Relaxed structures from a DFT study of interstitial B at the ⟨100⟩ edge dislocation in W (Im-3m)

They can include metastable forms and reference structures, such as a clean host or a free molecule. Learned potentials proposed many of the starting structures, and made any amorphous part.

The defect in the dipole's cell (BW588), relaxed in PBEsol with the first 380 atoms held:
589
Lattice="33.445 0 0 0.0809 31.2054 2.2307 0 0 8.9226" pbc="T T T"
W 2.45 0.112 2.232
W 15.821 0.064 2.232
W 5.795 0.27 2.232
W 12.425 0.322 2.232
W 9.115 0.389 2.233
W 30.802 2.045 2.232
W 17.658 2.068 2.232
W 0.664 2.185 2.232
W 3.999 2.333 2.232
W 14.274 2.309 2.232
W 7.396 2.539 2.232
W 10.779 2.627 2.232
W 22.636 4.068 2.231
W 25.859 4.076 2.231
W 19.402 4.161 2.232
W 29.096 4.163 2.231
W 16.137 4.323 2.232
W 32.348 4.284 2.231
W 2.171 4.414 2.232
W 12.809 4.541 2.233
W 5.481 4.56 2.232
W 8.957 4.834 2.232
W 21.084 6.326 2.231
W 24.266 6.288 2.231
W 27.449 6.329 2.231
W 17.896 6.437 2.232
W 30.641 6.422 2.231
W 0.392 6.541 2.232
W 14.69 6.59 2.232
W 3.595 6.667 2.232
W 11.393 6.681 2.233
W 6.807 6.814 2.232
W 22.718 8.534 2.231
W 25.854 8.534 2.232
W 19.59 8.608 2.232
W 28.993 8.598 2.231
W 16.487 8.743 2.232
W 32.126 8.707 2.232
W 1.792 8.837 2.232
W 13.454 8.913 2.232
W 4.85 8.987 2.232
W 7.802 9.185 2.233
W 10.563 9.183 2.232
W 21.205 10.814 2.231
W 24.3 10.77 2.231
W 27.401 10.803 2.231
W 18.135 10.932 2.232
W 30.495 10.9 2.231
W 0.12 11.032 2.232
W 15.109 11.109 2.232
W 3.159 11.185 2.232
W 12.132 11.34 2.232
W 6.156 11.366 2.233
W 9.147 11.52 2.232
W 22.769 13.034 2.231
W 25.846 13.027 2.231
W 19.71 13.134 2.232
W 28.918 13.105 2.231
W 31.969 13.237 2.232
W 16.683 13.304 2.232
W 1.557 13.392 2.232
W 13.679 13.516 2.232
W 4.576 13.559 2.232
W 7.603 13.698 2.233
W 10.657 13.694 2.232
W 33.437 15.603 2.232
W 15.21 15.702 2.232
W 3.022 15.76 2.233
W 6.063 15.893 2.233
W 9.124 15.944 2.233
W 12.184 15.875 2.233
W 1.46 17.969 2.232
W 4.512 18.101 2.233
W 13.72 18.072 2.232
W 7.584 18.179 2.233
W 10.661 18.172 2.233
W 2.935 20.306 2.233
W 6.028 20.403 2.233
W 9.13 20.437 2.233
W 12.224 20.392 2.233
W 4.436 22.608 2.233
W 7.576 22.673 2.232
W 10.712 22.672 2.233
W 2.789 24.784 2.233
W 5.981 24.877 2.233
W 9.164 24.918 2.233
W 12.345 24.88 2.233
W 4.334 27.044 2.233
W 7.571 27.131 2.233
W 10.794 27.138 2.233
W 2.628 29.161 2.232
W 5.926 29.295 2.233
W 12.462 29.318 2.232
W 9.198 29.371 2.233
W 0.782 0.036 4.463
W 4.119 0.189 4.463
W 14.101 0.205 4.463
W 7.46 0.346 4.463
W 10.766 0.388 4.463
W 32.454 2.115 4.462
W 15.971 2.182 4.463
W 2.324 2.257 4.463
W 5.684 2.424 4.463
W 12.457 2.529 4.462
W 9.075 2.605 4.463
W 21.022 4.102 4.462
W 24.245 4.059 4.462
W 27.475 4.113 4.462
W 17.77 4.238 4.462
W 30.719 4.221 4.462
W 0.532 4.348 4.462
W 14.488 4.428 4.463
W 3.808 4.481 4.462
W 7.179 4.674 4.463
W 10.594 4.912 4.462
W 22.674 6.297 4.462
W 25.855 6.3 4.462
W 19.489 6.374 4.462
W 29.042 6.37 4.462
W 16.29 6.512 4.463
W 32.237 6.48 4.462
W 1.988 6.603 4.462
W 5.187 6.731 4.463
W 13.061 6.655 4.463
W 8.479 6.904 4.462
W 24.284 8.525 4.462
W 21.151 8.563 4.462
W 27.423 8.559 4.462
W 30.56 8.65 4.462
W 18.032 8.67 4.462
W 0.24 8.77 4.463
W 14.951 8.826 4.463
W 3.329 8.908 4.463
W 11.968 9.009 4.462
W 6.335 9.067 4.464
W 9.197 9.36 4.463
W 22.75 10.782 4.462
W 25.85 10.777 4.462
W 28.95 10.845 4.462
W 19.666 10.865 4.462
W 16.614 11.014 4.463
W 32.033 10.962 4.462
W 1.644 11.107 4.463
W 13.614 11.212 4.463
W 4.661 11.273 4.463
W 7.637 11.475 4.463
W 10.658 11.481 4.463
W 21.236 13.073 4.462
W 27.384 13.057 4.462
W 18.192 13.211 4.462
W 30.446 13.166 4.462
W 0.043 13.313 4.463
W 15.179 13.408 4.463
W 3.068 13.475 4.463
W 6.085 13.639 4.463
W 12.176 13.619 4.463
W 9.13 13.722 4.463
W 31.923 15.524 4.463
W 16.715 15.603 4.463
W 1.507 15.683 4.463
W 4.54 15.831 4.463
W 13.7 15.797 4.463
W 7.59 15.933 4.464
W 10.656 15.926 4.463
W 2.984 18.04 4.463
W 12.194 18.133 4.463
W 6.046 18.15 4.464
W 9.123 18.187 4.464
W 1.396 20.244 4.463
W 13.764 20.341 4.463
W 4.48 20.361 4.463
W 7.579 20.429 4.463
W 10.68 20.424 4.464
W 2.869 22.557 4.463
W 6.007 22.647 4.463
W 12.279 22.643 4.463
W 9.146 22.681 4.463
W 4.387 24.836 4.464
W 7.574 24.906 4.463
W 10.756 24.91 4.463
W 2.711 26.986 4.463
W 5.955 27.093 4.463
W 9.185 27.148 4.463
W 12.408 27.104 4.463
W 0.975 29.091 4.463
W 4.28 29.231 4.463
W 14.113 29.237 4.463
W 7.566 29.345 4.463
W 10.829 29.363 4.463
W 32.647 31.17 4.463
W 2.45 0.112 6.693
W 15.821 0.064 6.694
W 5.795 0.27 6.694
W 12.425 0.322 6.694
W 9.115 0.389 6.694
W 30.802 2.045 6.693
W 17.658 2.068 6.693
W 0.664 2.185 6.693
W 3.999 2.333 6.693
W 14.274 2.309 6.694
W 7.396 2.539 6.694
W 10.779 2.627 6.694
W 22.636 4.068 6.693
W 25.859 4.076 6.693
W 19.402 4.161 6.693
W 29.096 4.163 6.693
W 16.137 4.323 6.693
W 32.348 4.284 6.693
W 2.171 4.414 6.693
W 12.809 4.541 6.694
W 5.481 4.56 6.694
W 8.957 4.834 6.694
W 21.084 6.326 6.693
W 24.266 6.288 6.693
W 27.449 6.329 6.693
W 17.896 6.437 6.693
W 30.641 6.422 6.693
W 0.392 6.541 6.693
W 14.69 6.59 6.693
W 3.595 6.667 6.693
W 11.393 6.681 6.694
W 6.807 6.814 6.693
W 22.718 8.534 6.693
W 25.854 8.534 6.693
W 19.59 8.608 6.693
W 28.993 8.598 6.693
W 16.487 8.743 6.693
W 32.126 8.707 6.693
W 1.792 8.837 6.693
W 13.454 8.913 6.693
W 4.85 8.987 6.694
W 7.802 9.185 6.694
W 10.563 9.183 6.694
W 21.205 10.814 6.693
W 24.3 10.77 6.692
W 27.401 10.803 6.693
W 18.135 10.932 6.693
W 30.495 10.9 6.693
W 0.12 11.032 6.693
W 15.109 11.109 6.693
W 3.159 11.185 6.693
W 12.132 11.34 6.693
W 6.156 11.366 6.694
W 9.147 11.52 6.694
W 22.769 13.034 6.693
W 25.846 13.027 6.693
W 19.71 13.134 6.693
W 28.918 13.105 6.693
W 31.969 13.237 6.693
W 16.683 13.304 6.693
W 1.557 13.392 6.693
W 13.679 13.516 6.694
W 4.576 13.559 6.694
W 7.603 13.698 6.694
W 10.657 13.694 6.694
W 33.437 15.603 6.694
W 15.21 15.702 6.693
W 3.022 15.76 6.694
W 6.063 15.893 6.694
W 9.124 15.944 6.694
W 12.184 15.875 6.694
W 1.46 17.969 6.694
W 4.512 18.101 6.694
W 13.72 18.072 6.694
W 7.584 18.179 6.694
W 10.661 18.172 6.694
W 2.935 20.306 6.694
W 6.028 20.403 6.694
W 9.13 20.437 6.694
W 12.224 20.392 6.694
W 4.436 22.608 6.694
W 7.576 22.673 6.694
W 10.712 22.672 6.694
W 2.789 24.784 6.694
W 5.981 24.877 6.694
W 9.164 24.918 6.694
W 12.345 24.88 6.694
W 4.334 27.044 6.694
W 7.571 27.131 6.694
W 10.794 27.138 6.694
W 2.628 29.161 6.694
W 5.926 29.295 6.694
W 12.462 29.318 6.694
W 9.198 29.371 6.694
W 0.782 0.036 8.924
W 4.119 0.189 8.924
W 14.101 0.205 8.925
W 7.46 0.346 8.925
W 10.766 0.388 8.925
W 32.454 2.115 8.924
W 15.971 2.182 8.924
W 2.324 2.257 8.924
W 5.684 2.424 8.925
W 12.457 2.529 8.924
W 9.075 2.605 8.925
W 21.022 4.102 8.924
W 24.245 4.059 8.924
W 27.475 4.113 8.924
W 17.77 4.238 8.924
W 30.719 4.221 8.924
W 0.532 4.348 8.924
W 14.488 4.428 8.925
W 3.808 4.481 8.924
W 7.179 4.674 8.924
W 10.594 4.912 8.924
W 22.674 6.297 8.924
W 25.855 6.3 8.924
W 19.489 6.374 8.924
W 29.042 6.37 8.923
W 16.29 6.512 8.924
W 32.237 6.48 8.924
W 1.988 6.603 8.924
W 5.187 6.731 8.925
W 13.061 6.655 8.925
W 8.479 6.904 8.924
W 24.284 8.525 8.924
W 21.151 8.563 8.924
W 27.423 8.559 8.924
W 30.56 8.65 8.924
W 18.032 8.67 8.924
W 0.24 8.77 8.924
W 14.951 8.826 8.924
W 3.329 8.908 8.924
W 11.968 9.009 8.924
W 6.335 9.067 8.925
W 9.196 9.36 8.925
W 22.75 10.782 8.924
W 25.85 10.777 8.924
W 28.95 10.845 8.924
W 19.666 10.865 8.924
W 16.614 11.014 8.925
W 32.033 10.962 8.924
W 1.644 11.107 8.925
W 13.614 11.212 8.924
W 4.661 11.273 8.925
W 7.637 11.475 8.925
W 10.658 11.481 8.925
W 21.236 13.073 8.924
W 27.384 13.057 8.924
W 18.192 13.211 8.924
W 30.446 13.166 8.924
W 0.043 13.313 8.925
W 15.179 13.408 8.924
W 3.068 13.475 8.924
W 6.085 13.639 8.925
W 12.176 13.619 8.925
W 9.13 13.722 8.925
W 31.923 15.524 8.924
W 16.715 15.603 8.924
W 1.507 15.683 8.924
W 4.54 15.831 8.924
W 13.7 15.797 8.924
W 7.59 15.933 8.924
W 10.656 15.926 8.924
W 2.984 18.04 8.924
W 12.194 18.133 8.924
W 6.046 18.15 8.924
W 9.123 18.187 8.924
W 1.396 20.244 8.924
W 13.764 20.341 8.924
W 4.48 20.361 8.924
W 7.579 20.429 8.924
W 10.68 20.424 8.924
W 2.869 22.557 8.924
W 6.007 22.647 8.924
W 12.279 22.643 8.924
W 9.146 22.681 8.924
W 4.387 24.836 8.924
W 7.574 24.906 8.924
W 10.756 24.91 8.924
W 2.711 26.986 8.924
W 5.955 27.093 8.924
W 9.185 27.148 8.924
W 12.408 27.104 8.924
W 0.975 29.091 8.924
W 4.28 29.231 8.924
W 14.113 29.237 8.924
W 7.566 29.345 8.924
W 10.829 29.363 8.924
W 32.647 31.17 8.924
W 24.237 1.832 2.232
W 20.969 1.902 2.232
W 27.502 1.904 2.232
W 21.248 15.328 2.231
W 24.308 15.263 2.231
W 27.368 15.315 2.231
W 30.408 15.446 2.232
W 18.22 15.498 2.232
W 22.777 17.508 2.231
W 25.83 17.512 2.231
W 28.855 17.649 2.231
W 19.748 17.678 2.231
W 31.873 17.814 2.232
W 16.745 17.898 2.231
W 24.29 19.685 2.23
W 21.287 19.822 2.23
W 27.285 19.833 2.23
W 30.274 20.022 2.231
W 18.314 20.087 2.231
W 33.311 20.174 2.232
W 15.29 20.273 2.232
W 22.856 21.965 2.227
W 25.656 22.02 2.228
W 28.586 22.222 2.232
W 19.966 22.269 2.23
W 31.639 22.37 2.232
W 1.304 22.499 2.232
W 16.937 22.461 2.231
W 13.838 22.599 2.232
B 24.275 23.87 2.25
W 21.983 24.399 2.231
W 26.619 24.421 2.235
W 29.842 24.542 2.233
W 18.729 24.61 2.231
W 33.04 24.666 2.233
W 15.533 24.772 2.232
W 24.092 26.189 2.237
W 20.658 26.65 2.232
W 27.995 26.655 2.233
W 31.269 26.793 2.233
W 1.085 26.923 2.232
W 17.306 26.882 2.232
W 14.031 27.047 2.232
W 22.601 28.635 2.233
W 25.988 28.617 2.233
W 19.174 28.897 2.232
W 29.444 28.877 2.233
W 32.766 29.023 2.232
W 15.778 29.137 2.232
W 24.309 30.802 2.232
W 20.989 30.921 2.232
W 27.621 30.918 2.232
W 17.605 31.145 2.232
W 30.98 31.099 2.232
W 22.607 1.849 4.463
W 25.864 1.851 4.463
W 19.315 1.978 4.462
W 29.145 1.971 4.463
W 24.308 13.02 4.462
W 22.777 15.281 4.462
W 25.841 15.276 4.462
W 19.731 15.405 4.462
W 28.89 15.377 4.462
W 24.304 17.491 4.462
W 21.257 17.58 4.462
W 27.344 17.573 4.463
W 30.362 17.733 4.462
W 18.248 17.79 4.462
W 33.388 17.894 4.462
W 15.236 17.993 4.462
W 22.783 19.727 4.457
W 25.792 19.756 4.457
W 28.77 19.938 4.464
W 19.81 19.973 4.462
W 31.786 20.101 4.462
W 16.81 20.188 4.462
W 24.234 21.914 4.463
W 21.444 22.14 4.459
W 27.102 22.15 4.464
W 30.104 22.301 4.463
W 18.466 22.368 4.462
W 33.192 22.437 4.463
W 15.393 22.538 4.463
W 24.936 24.404 4.545
W 20.348 24.505 4.463
W 28.248 24.482 4.464
W 31.447 24.603 4.463
W 1.195 24.727 4.463
W 17.141 24.695 4.463
W 13.94 24.835 4.463
W 22.472 26.439 4.468
W 26.31 26.56 4.462
W 29.637 26.729 4.463
W 18.982 26.773 4.463
W 32.903 26.859 4.463
W 15.668 26.97 4.463
W 24.304 28.549 4.451
W 20.909 28.75 4.464
W 27.758 28.785 4.464
W 17.472 29.023 4.462
W 31.112 28.954 4.463
W 22.657 30.841 4.462
W 25.957 30.835 4.464
W 19.313 31.023 4.463
W 29.306 31.015 4.463
W 24.237 1.832 6.693
W 20.969 1.902 6.693
W 27.502 1.904 6.694
W 21.249 15.329 6.692
W 24.309 15.265 6.692
W 27.367 15.316 6.692
W 30.407 15.447 6.693
W 18.22 15.499 6.693
W 22.779 17.516 6.692
W 25.828 17.521 6.692
W 19.75 17.68 6.692
W 28.853 17.652 6.693
W 31.872 17.815 6.693
W 16.746 17.899 6.693
W 24.291 19.707 6.69
W 21.295 19.841 6.691
W 27.273 19.853 6.692
W 30.272 20.024 6.693
W 18.315 20.087 6.692
W 33.31 20.174 6.693
W 15.291 20.273 6.693
W 22.857 21.978 6.689
W 25.634 22.053 6.69
W 28.585 22.227 6.693
W 19.966 22.275 6.692
W 31.641 22.37 6.694
W 1.305 22.499 6.694
W 16.935 22.461 6.693
W 13.837 22.599 6.693
W 22.004 24.416 6.692
W 26.63 24.43 6.698
W 29.847 24.541 6.694
W 18.734 24.609 6.693
W 33.043 24.666 6.694
W 15.535 24.772 6.693
W 24.15 26.28 6.694
W 20.669 26.637 6.694
W 27.987 26.656 6.695
W 31.268 26.795 6.694
W 1.085 26.924 6.694
W 17.308 26.882 6.693
W 14.031 27.047 6.693
W 22.6 28.642 6.694
W 25.975 28.613 6.694
W 19.175 28.898 6.693
W 29.441 28.878 6.694
W 32.767 29.023 6.694
W 15.778 29.137 6.693
W 24.308 30.799 6.694
W 20.991 30.921 6.693
W 27.62 30.918 6.694
W 17.606 31.144 6.693
W 30.979 31.098 6.694
W 22.607 1.849 8.924
W 25.864 1.85 8.924
W 19.315 1.978 8.924
W 29.145 1.972 8.924
W 24.308 13.02 8.923
W 22.777 15.281 8.922
W 25.841 15.276 8.922
W 19.731 15.405 8.923
W 28.89 15.377 8.923
W 24.304 17.491 8.921
W 21.257 17.579 8.921
W 27.344 17.573 8.921
W 30.363 17.733 8.924
W 18.249 17.79 8.923
W 33.387 17.894 8.924
W 15.236 17.993 8.924
W 22.782 19.725 8.924
W 25.793 19.753 8.926
W 28.77 19.938 8.921
W 19.81 19.973 8.922
W 31.786 20.101 8.924
W 16.81 20.188 8.923
W 24.234 21.905 8.913
W 21.445 22.141 8.922
W 27.102 22.15 8.919
W 30.104 22.301 8.924
W 18.467 22.368 8.922
W 33.192 22.437 8.924
W 15.394 22.537 8.923
W 24.933 24.396 8.866
W 20.349 24.505 8.923
W 28.248 24.481 8.925
W 31.447 24.603 8.925
W 1.195 24.727 8.924
W 17.141 24.695 8.923
W 13.94 24.835 8.924
W 22.477 26.438 8.922
W 26.305 26.556 8.93
W 29.636 26.729 8.926
W 18.982 26.773 8.923
W 32.903 26.859 8.924
W 15.668 26.97 8.924
W 24.304 28.548 8.938
W 20.909 28.75 8.923
W 27.757 28.784 8.924
W 17.472 29.023 8.924
W 31.112 28.953 8.925
W 22.657 30.84 8.925
W 25.957 30.835 8.923
W 19.313 31.023 8.924
W 29.306 31.015 8.924
